Relaxed structures from a DFT study of Ga on Ge's site at the Lomer edge dislocation in Ge (Fd-3m)

They can include metastable forms and reference structures, such as a clean host or a free molecule. Learned potentials proposed many of the starting structures, and made any amorphous part.

The defect in the dipole's cell (GaGe559), relaxed in r2SCAN:
560
Lattice="19.962 -20.1924 -2.0262 19.9653 20.1924 1.9898 0 0 16.0607" pbc="T T T"
Ge 20.047 -18.037 -0.018
Ge 18.168 -16.552 -0.019
Ge 22.152 -16.592 -0.021
Ge 20.493 -12.272 -0.02
Ge 24.504 -12.27 -0.024
Ge 16.593 -12.209 -0.016
Ge 12.661 -12.084 -0.013
Ge 10.646 -10.764 -0.009
Ge 14.668 -10.763 -0.014
Ge 18.566 -10.791 -0.017
Ge 22.501 -10.82 -0.024
Ge 26.571 -10.844 -0.025
Ge 8.643 -6.775 -0.007
Ge 12.64 -6.773 -0.012
Ge 16.521 -6.607 -0.016
Ge 20.4 -6.487 -0.022
Ge 24.432 -6.454 -0.031
Ge 28.562 -6.294 -0.025
Ge 32.657 -6.306 -0.033
Ge 10.641 -5.478 -0.008
Ge 6.777 -5.268 -0.006
Ge 14.508 -5.267 -0.011
Ge 18.36 -5.054 -0.018
Ge 22.343 -5.03 -0.02
Ge 26.393 -4.953 -0.011
Ge 34.816 -4.955 -0.029
Ge 30.622 -4.764 -0.005
Ge 9.395 -1.314 -0.008
Ge 11.888 -1.314 -0.008
Ge 5.633 -0.824 -0.003
Ge 15.65 -0.823 -0.015
Ge 1.602 -0.747 -0.001
Ge 19.689 -0.745 -0.017
Ge 23.743 -0.691 -0.013
Ge 37.489 -0.691 -0.035
Ge 27.834 -0.563 0.001
Ge 33.38 -0.557 -0.024
Ge 19.68 -19.445 1.989
Ge 22.336 -15.158 1.987
Ge 18.358 -15.134 1.989
Ge 20.395 -13.7 1.987
Ge 24.425 -13.737 1.983
Ge 16.522 -13.581 1.992
Ge 10.643 -9.427 1.998
Ge 14.666 -9.423 1.992
Ge 18.567 -9.396 1.99
Ge 22.505 -9.367 1.984
Ge 26.574 -9.338 1.982
Ge 30.608 -9.33 1.979
Ge 8.628 -8.106 2.001
Ge 12.659 -8.105 1.997
Ge 16.594 -7.978 1.993
Ge 20.495 -7.915 1.987
Ge 24.503 -7.915 1.983
Ge 28.584 -7.817 1.981
Ge 10.64 -4.177 1.999
Ge 6.865 -3.906 2.001
Ge 14.416 -3.905 1.996
Ge 18.17 -3.636 1.988
Ge 22.161 -3.589 1.984
Ge 26.308 -3.48 1.98
Ge 34.951 -3.487 1.976
Ge 30.589 -3.204 1.978
Ge 8.868 -2.603 1.999
Ge 12.414 -2.603 2
Ge 5.188 -2.221 2.004
Ge 16.096 -2.219 1.993
Ge 20.053 -2.155 1.99
Ge 24.096 -2.127 1.986
Ge 37.147 -2.112 1.972
Ga 28.263 -1.967 1.984
Ge 32.967 -1.99 1.975
Ge 8.273 1.97 2.002
Ge 13.013 1.969 1.996
Ge 4.105 2.111 2.006
Ge 17.184 2.109 1.992
Ge 21.21 2.152 1.988
Ge 25.165 2.208 1.984
Ge 36.06 2.219 1.973
Ge 28.841 2.597 1.976
Ge 32.381 2.599 1.979
Ge 10.642 3.239 1.998
Ge 6.302 3.495 2.002
Ge 14.985 3.492 1.996
Ge 19.103 3.596 1.993
Ge 23.095 3.634 1.99
Ge 26.839 3.902 1.983
Ge 34.383 3.905 1.977
Ge 30.61 4.176 1.979
Ge 8.621 7.83 1.999
Ge 12.669 7.828 1.997
Ge 16.75 7.918 1.995
Ge 20.76 7.917 1.99
Ge 24.661 7.98 1.985
Ge 28.595 8.105 1.982
Ge 10.645 9.339 1.999
Ge 14.682 9.344 1.996
Ge 18.751 9.369 1.993
Ge 22.689 9.398 1.987
Ge 26.589 9.425 1.986
Ge 24.731 13.582 1.986
Ge 16.825 13.742 1.994
Ge 20.855 13.701 1.99
Ge 22.894 15.133 1.989
Ge 18.916 15.16 1.991
Ge 20.048 -18.037 3.997
Ge 18.169 -16.551 3.996
Ge 22.152 -16.592 3.994
Ge 20.494 -12.272 3.995
Ge 24.504 -12.27 3.991
Ge 16.593 -12.21 3.999
Ge 12.661 -12.085 4.001
Ge 10.646 -10.764 4.006
Ge 14.668 -10.764 4
Ge 18.566 -10.791 3.998
Ge 22.502 -10.82 3.992
Ge 26.571 -10.844 3.989
Ge 8.643 -6.775 4.008
Ge 12.64 -6.773 4.003
Ge 16.521 -6.607 4
Ge 20.4 -6.486 3.993
Ge 24.432 -6.455 3.997
Ge 28.562 -6.293 3.986
Ge 32.657 -6.307 3.99
Ge 10.642 -5.478 4.007
Ge 6.777 -5.268 4.009
Ge 14.508 -5.267 4.004
Ge 18.36 -5.054 3.996
Ge 22.343 -5.03 3.991
Ge 26.392 -4.954 3.973
Ge 34.815 -4.955 3.981
Ge 30.622 -4.765 3.962
Ge 9.395 -1.314 4.007
Ge 11.888 -1.314 4.007
Ge 5.633 -0.824 4.012
Ge 15.65 -0.823 4
Ge 1.602 -0.747 4.013
Ge 19.689 -0.745 3.996
Ge 23.743 -0.692 3.984
Ge 37.489 -0.691 3.979
Ge 27.832 -0.561 3.964
Ge 33.38 -0.557 3.975
Ge 7.862 0.553 4.01
Ge 13.421 0.553 4.003
Ge 3.758 0.693 4.013
Ge 17.53 0.691 4
Ge 21.582 0.743 3.995
Ge 25.628 0.821 4.002
Ge 35.609 0.821 3.98
Ge 29.351 1.317 3.999
Ge 31.845 1.312 3.986
Ge 10.644 4.776 4.006
Ge 6.436 4.958 4.009
Ge 14.853 4.955 4.003
Ge 18.917 5.031 3.999
Ge 22.897 5.054 3.995
Ge 26.746 5.266 3.988
Ge 34.476 5.268 3.983
Ge 30.613 5.48 3.985
Ge 8.593 6.31 4.007
Ge 12.695 6.308 4.005
Ge 16.826 6.45 4.003
Ge 20.859 6.489 3.999
Ge 24.735 6.609 3.993
Ge 28.614 6.774 3.99
Ge 32.612 6.777 3.984
Ge 14.681 10.849 4.003
Ge 18.75 10.822 4.001
Ge 22.688 10.793 3.995
Ge 26.587 10.765 3.992
Ge 24.661 12.21 3.993
Ge 16.75 12.274 4.002
Ge 20.759 12.273 3.997
Ge 12.672 12.37 4.004
Ge 19.1 16.595 3.999
Ge 23.081 16.551 3.997
Ge 21.204 18.037 3.996
Ge 19.681 -19.444 6.004
Ge 22.337 -15.158 6.002
Ge 18.358 -15.134 6.004
Ge 20.396 -13.699 6.002
Ge 24.426 -13.737 5.998
Ge 16.523 -13.58 6.007
Ge 10.643 -9.427 6.013
Ge 14.666 -9.423 6.007
Ge 18.566 -9.396 6.005
Ge 22.502 -9.371 6.002
Ge 26.575 -9.339 5.997
Ge 30.608 -9.332 5.995
Ge 8.628 -8.106 6.017
Ge 12.66 -8.104 6.012
Ge 16.594 -7.978 6.007
Ge 20.495 -7.916 6.002
Ge 24.501 -7.921 6
Ge 28.585 -7.818 5.989
Ge 10.641 -4.177 6.014
Ge 6.865 -3.907 6.016
Ge 14.418 -3.906 6.011
Ge 18.172 -3.637 6.003
Ge 22.162 -3.594 5.997
Ge 26.282 -3.49 5.985
Ge 34.944 -3.491 5.989
Ge 30.601 -3.238 5.983
Ge 8.868 -2.603 6.014
Ge 12.415 -2.603 6.015
Ge 5.188 -2.221 6.019
Ge 16.097 -2.219 6.008
Ge 20.055 -2.153 6.004
Ge 24.083 -2.107 5.996
Ge 37.142 -2.11 5.986
Ge 32.969 -1.968 5.987
Ge 28.238 -1.94 5.989
Ge 8.273 1.97 6.017
Ge 13.012 1.969 6.011
Ge 4.105 2.111 6.021
Ge 17.184 2.109 6.006
Ge 21.209 2.153 6.001
Ge 25.156 2.221 5.996
Ge 36.062 2.22 5.986
Ge 28.844 2.62 5.993
Ge 32.384 2.602 5.991
Ge 10.642 3.239 6.013
Ge 6.302 3.495 6.016
Ge 14.984 3.492 6.011
Ge 19.102 3.596 6.008
Ge 23.088 3.642 6.007
Ge 26.835 3.91 5.999
Ge 34.386 3.907 5.992
Ge 30.619 4.187 5.998
Ge 8.621 7.83 6.014
Ge 12.669 7.828 6.012
Ge 16.75 7.918 6.01
Ge 20.76 7.917 6.005
Ge 24.661 7.98 6
Ge 28.595 8.105 5.996
Ge 10.645 9.339 6.012
Ge 14.682 9.344 6.011
Ge 18.751 9.369 6.008
Ge 22.689 9.398 6.002
Ge 26.589 9.425 6.001
Ge 24.731 13.582 6.001
Ge 16.825 13.742 6.01
Ge 20.855 13.701 6.006
Ge 22.894 15.133 6.003
Ge 18.916 15.16 6.005
Ge 20.048 -18.037 8.012
Ge 18.17 -16.551 8.011
Ge 22.152 -16.592 8.009
Ge 20.493 -12.274 8.012
Ge 24.504 -12.27 8.006
Ge 16.594 -12.209 8.015
Ge 12.664 -12.08 8.017
Ge 10.647 -10.763 8.021
Ge 14.671 -10.761 8.016
Ge 18.566 -10.791 8.013
Ge 22.5 -10.822 8.009
Ge 26.571 -10.845 8.004
Ge 8.643 -6.775 8.024
Ge 12.64 -6.773 8.019
Ge 16.521 -6.607 8.015
Ge 20.4 -6.487 8.008
Ge 24.434 -6.448 8.004
Ge 28.56 -6.303 8.001
Ge 32.657 -6.306 8
Ge 10.642 -5.479 8.022
Ge 6.777 -5.269 8.024
Ge 14.509 -5.267 8.019
Ge 18.36 -5.054 8.012
Ge 22.342 -5.029 8.007
Ge 34.814 -4.954 7.997
Ge 26.404 -4.947 7.999
Ge 30.608 -4.768 7.995
Ge 9.395 -1.314 8.022
Ge 11.888 -1.314 8.022
Ge 5.633 -0.824 8.027
Ge 15.65 -0.823 8.015
Ge 1.602 -0.747 8.029
Ge 19.687 -0.746 8.011
Ge 23.733 -0.692 8.005
Ge 37.49 -0.692 7.994
Ge 27.834 -0.553 8.007
Ge 33.385 -0.553 7.995
Ge 7.862 0.553 8.025
Ge 13.421 0.553 8.018
Ge 3.758 0.693 8.028
Ge 17.529 0.692 8.015
Ge 21.576 0.748 8.011
Ge 25.609 0.828 8.007
Ge 35.614 0.825 7.995
Ge 29.362 1.321 7.998
Ge 31.856 1.318 8.001
Ge 10.644 4.776 8.021
Ge 6.436 4.958 8.024
Ge 14.852 4.955 8.018
Ge 18.917 5.031 8.014
Ge 22.895 5.058 8.012
Ge 26.745 5.271 8.005
Ge 34.477 5.27 7.999
Ge 30.617 5.486 8.004
Ge 8.593 6.31 8.022
Ge 12.695 6.308 8.02
Ge 16.825 6.451 8.018
Ge 20.857 6.491 8.015
Ge 24.734 6.612 8.01
Ge 28.615 6.776 8.006
Ge 32.615 6.781 8.002
Ge 14.683 10.847 8.02
Ge 18.75 10.822 8.016
Ge 22.688 10.793 8.01
Ge 26.587 10.766 8.007
Ge 24.661 12.211 8.009
Ge 16.75 12.273 8.016
Ge 20.759 12.273 8.012
Ge 12.673 12.366 8.019
Ge 19.096 16.594 8.014
Ge 23.079 16.551 8.012
Ge 21.202 18.037 8.011
Ge 19.681 -19.444 10.02
Ge 22.336 -15.158 10.017
Ge 18.357 -15.135 10.02
Ge 20.394 -13.701 10.018
Ge 24.426 -13.738 10.014
Ge 16.523 -13.58 10.023
Ge 10.643 -9.427 10.028
Ge 14.666 -9.422 10.024
Ge 18.567 -9.396 10.021
Ge 22.505 -9.367 10.014
Ge 26.574 -9.34 10.012
Ge 30.608 -9.333 10.01
Ge 8.628 -8.106 10.032
Ge 12.66 -8.104 10.027
Ge 16.594 -7.977 10.024
Ge 20.495 -7.915 10.017
Ge 24.505 -7.914 10.013
Ge 28.584 -7.821 10.011
Ge 10.641 -4.177 10.029
Ge 6.865 -3.907 10.031
Ge 14.418 -3.906 10.026
Ge 18.172 -3.637 10.018
Ge 22.161 -3.596 10.015
Ge 26.277 -3.49 10.011
Ge 34.946 -3.493 10.006
Ge 30.609 -3.238 10.009
Ge 8.868 -2.603 10.029
Ge 12.415 -2.603 10.03
Ge 5.188 -2.221 10.035
Ge 16.097 -2.219 10.024
Ge 20.054 -2.152 10.02
Ge 24.078 -2.105 10.016
Ge 37.143 -2.109 10.002
Ge 28.244 -1.958 10.013
Ge 32.975 -1.966 10.006
Ge 8.273 1.969 10.032
Ge 13.012 1.969 10.026
Ge 4.105 2.111 10.036
Ge 17.183 2.109 10.022
Ge 21.207 2.153 10.018
Ge 25.159 2.22 10.015
Ge 36.062 2.221 10.003
Ge 28.841 2.608 10.007
Ge 32.385 2.604 10.009
Ge 10.642 3.239 10.029
Ge 6.302 3.495 10.032
Ge 14.984 3.492 10.027
Ge 19.102 3.597 10.023
Ge 23.087 3.641 10.02
Ge 26.837 3.91 10.013
Ge 34.387 3.909 10.007
Ge 30.615 4.181 10.009
Ge 8.621 7.828 10.03
Ge 12.669 7.827 10.028
Ge 16.75 7.917 10.026
Ge 20.759 7.919 10.021
Ge 24.66 7.983 10.016
Ge 28.595 8.107 10.012
Ge 10.645 9.338 10.028
Ge 14.683 9.343 10.026
Ge 18.75 9.37 10.024
Ge 22.688 9.4 10.018
Ge 26.589 9.426 10.016
Ge 24.73 13.582 10.016
Ge 16.824 13.741 10.024
Ge 20.855 13.7 10.021
Ge 22.894 15.133 10.019
Ge 18.915 15.16 10.021
Ge 20.047 -18.037 12.028
Ge 18.169 -16.552 12.027
Ge 22.152 -16.592 12.024
Ge 20.493 -12.273 12.025
Ge 24.504 -12.27 12.021
Ge 16.593 -12.21 12.03
Ge 12.661 -12.085 12.033
Ge 10.646 -10.764 12.037
Ge 14.668 -10.764 12.031
Ge 18.565 -10.791 12.028
Ge 22.5 -10.822 12.021
Ge 26.571 -10.845 12.02
Ge 8.643 -6.775 12.039
Ge 12.64 -6.773 12.034
Ge 16.522 -6.607 12.031
Ge 20.4 -6.487 12.024
Ge 24.434 -6.449 12.021
Ge 28.56 -6.303 12.02
Ge 32.657 -6.306 12.017
Ge 10.642 -5.478 12.037
Ge 6.777 -5.268 12.039
Ge 14.509 -5.267 12.034
Ge 18.361 -5.054 12.028
Ge 22.342 -5.029 12.025
Ge 34.814 -4.954 12.015
Ge 26.403 -4.948 12.024
Ge 30.609 -4.769 12.022
Ge 9.395 -1.314 12.037
Ge 11.888 -1.314 12.038
Ge 5.633 -0.824 12.043
Ge 15.65 -0.823 12.03
Ge 1.602 -0.747 12.044
Ge 19.687 -0.746 12.028
Ge 23.733 -0.692 12.027
Ge 37.49 -0.692 12.011
Ge 27.835 -0.552 12.019
Ge 33.385 -0.553 12.016
Ge 7.862 0.553 12.04
Ge 13.421 0.553 12.034
Ge 3.758 0.693 12.044
Ge 17.529 0.692 12.031
Ge 21.576 0.747 12.028
Ge 25.609 0.828 12.025
Ge 35.614 0.825 12.012
Ge 29.362 1.322 12.017
Ge 31.856 1.319 12.018
Ge 10.644 4.775 12.037
Ge 6.436 4.957 12.04
Ge 14.853 4.955 12.034
Ge 18.917 5.031 12.031
Ge 22.895 5.058 12.026
Ge 26.745 5.271 12.019
Ge 34.477 5.27 12.015
Ge 30.616 5.486 12.014
Ge 8.593 6.309 12.037
Ge 12.695 6.307 12.035
Ge 16.826 6.45 12.033
Ge 20.857 6.491 12.029
Ge 24.734 6.612 12.023
Ge 28.615 6.776 12.02
Ge 32.615 6.781 12.013
Ge 14.681 10.848 12.034
Ge 18.75 10.822 12.031
Ge 22.687 10.794 12.026
Ge 26.587 10.766 12.023
Ge 24.661 12.211 12.024
Ge 16.749 12.274 12.032
Ge 20.759 12.273 12.028
Ge 12.67 12.369 12.034
Ge 19.097 16.594 12.029
Ge 23.079 16.551 12.027
Ge 21.202 18.037 12.026
Ge 19.68 -19.445 14.035
Ge 22.336 -15.158 14.032
Ge 18.357 -15.134 14.035
Ge 20.395 -13.7 14.033
Ge 24.425 -13.738 14.029
Ge 16.522 -13.581 14.038
Ge 10.643 -9.427 14.043
Ge 14.665 -9.423 14.038
Ge 18.566 -9.396 14.036
Ge 22.503 -9.371 14.027
Ge 26.574 -9.339 14.027
Ge 30.608 -9.332 14.025
Ge 8.628 -8.106 14.047
Ge 12.659 -8.105 14.042
Ge 16.593 -7.978 14.038
Ge 20.494 -7.916 14.033
Ge 24.501 -7.921 14.027
Ge 28.585 -7.819 14.032
Ge 10.641 -4.177 14.045
Ge 6.865 -3.907 14.047
Ge 14.418 -3.905 14.042
Ge 18.172 -3.637 14.034
Ge 22.162 -3.594 14.032
Ge 26.282 -3.49 14.035
Ge 34.944 -3.491 14.024
Ge 30.601 -3.238 14.034
Ge 8.868 -2.603 14.045
Ge 12.414 -2.603 14.046
Ge 16.097 -2.219 14.039
Ge 20.055 -2.153 14.037
Ge 24.082 -2.107 14.038
Ge 37.143 -2.11 14.018
Ge 32.969 -1.968 14.025
Ge 28.238 -1.941 14.035
Ge 8.273 1.969 14.048
Ge 13.012 1.969 14.041
Ge 17.183 2.109 14.038
Ge 21.208 2.153 14.036
Ge 25.155 2.221 14.035
Ge 36.061 2.219 14.021
Ge 28.844 2.619 14.021
Ge 32.384 2.603 14.028
Ge 10.642 3.239 14.044
Ge 6.302 3.495 14.047
Ge 14.984 3.492 14.042
Ge 19.102 3.596 14.039
Ge 23.088 3.642 14.034
Ge 26.835 3.909 14.026
Ge 34.386 3.907 14.022
Ge 30.619 4.186 14.021
Ge 8.621 7.828 14.045
Ge 12.67 7.827 14.042
Ge 16.75 7.917 14.04
Ge 20.76 7.917 14.037
Ge 24.661 7.98 14.032
Ge 28.595 8.105 14.028
Ge 10.645 9.338 14.044
Ge 14.683 9.343 14.041
Ge 18.751 9.368 14.039
Ge 22.689 9.398 14.033
Ge 26.589 9.425 14.031
Ge 24.73 13.582 14.031
Ge 16.824 13.741 14.04
Ge 20.855 13.701 14.036
Ge 22.894 15.133 14.034
Ge 18.915 15.16 14.037
Ge 5.188 -2.221 14.05
Ge 4.105 2.111 14.051
Ge 13.421 0.553 16.049
Ge 17.53 0.692 16.046
Ge 21.582 0.743 16.044
Ge 25.63 0.82 16.03
Ge 35.609 0.821 16.027
Ge 29.351 1.315 16.016
Ge 31.845 1.313 16.032
Ge 14.853 4.955 16.049
Ge 18.917 5.031 16.046
Ge 22.897 5.054 16.043
Ge 26.746 5.265 16.037
Ge 34.476 5.268 16.031
Ge 30.613 5.48 16.033
Ge 16.826 6.45 16.048
Ge 20.859 6.489 16.045
Ge 24.735 6.608 16.039
Ge 28.614 6.773 16.036
Ge 32.612 6.777 16.031
Ge 14.683 10.847 16.048
Ge 18.75 10.822 16.046
Ge 22.688 10.793 16.04
Ge 26.587 10.765 16.038
Ge 24.661 12.21 16.039
Ge 16.75 12.273 16.047
Ge 20.76 12.273 16.043
Ge 19.096 16.594 16.045
Ge 23.079 16.551 16.042
Ge 21.202 18.037 16.042
Ge 7.862 0.553 16.055
Ge 3.758 0.693 16.059
Ge 10.644 4.775 16.052
Ge 6.436 4.958 16.055
Ge 8.593 6.309 16.053
Ge 12.695 6.308 16.05
Ge 12.673 12.366 16.051
